Relaxed crystal structures

Mn2PtGa (I-4m2), relaxed in PBE:
{"group": "I-4m2", "cell": {"a": 3.901, "c": 7.31}, "sites": [["Ga", "2a", 0, 0, 0], ["Mn", "2b", 0, 0, 0.5], ["Mn", "2c", 0, 0.5, 0.25], ["Pt", "2d", 0, 0.5, 0.75]]}

Mn3Pt2 (I4/mmm), relaxed in PBE:
{"group": "I4/mmm", "cell": {"a": 2.765, "c": 18.648}, "sites": [["Mn", "2a", 0, 0, 0], ["Mn", "4e", 0, 0, 0.2006], ["Pt", "4e", 0, 0, 0.3984]]}

Mn2Pt3 (I4/mmm), relaxed in PBE:
{"group": "I4/mmm", "cell": {"a": 2.79, "c": 18.966}, "sites": [["Pt", "2a", 0, 0, 0], ["Pt", "4e", 0, 0, 0.1941], ["Mn", "4e", 0, 0, 0.4008]]}

Mn3Pt4 (I4/mmm), relaxed in PBE:
{"group": "I4/mmm", "cell": {"a": 2.792, "c": 26.447}, "sites": [["Mn", "2a", 0, 0, 0], ["Pt", "4e", 0, 0, 0.4296], ["Mn", "4e", 0, 0, 0.1419], ["Pt", "4e", 0, 0, 0.2901]]}

Mn3Pt4Ga (P4/mmm), relaxed in PBE:
{"group": "P4/mmm", "cell": {"a": 2.824, "c": 14.791}, "sites": [["Ga", "1a", 0, 0, 0], ["Pt", "2h", 0.5, 0.5, 0.1237], ["Mn", "2g", 0, 0, 0.2507], ["Pt", "2h", 0.5, 0.5, 0.3753], ["Mn", "1b", 0, 0, 0.5]]}

Mn4Pt5 (I4/mmm), relaxed in PBE:
{"group": "I4/mmm", "cell": {"a": 2.796, "c": 33.86}, "sites": [["Pt", "2a", 0, 0, 0], ["Mn", "4e", 0, 0, 0.4448], ["Pt", "4e", 0, 0, 0.11], ["Mn", "4e", 0, 0, 0.3342], ["Pt", "4e", 0, 0, 0.2187]]}

MnPt (I41/amd), relaxed in PBE:
{"group": "I4_1/amd", "origin": 1, "cell": {"a": 3.832, "c": 7.978}, "sites": [["Mn", "4a", 0, 0, 0], ["Pt", "4b", 0, 0, 0.5]]}
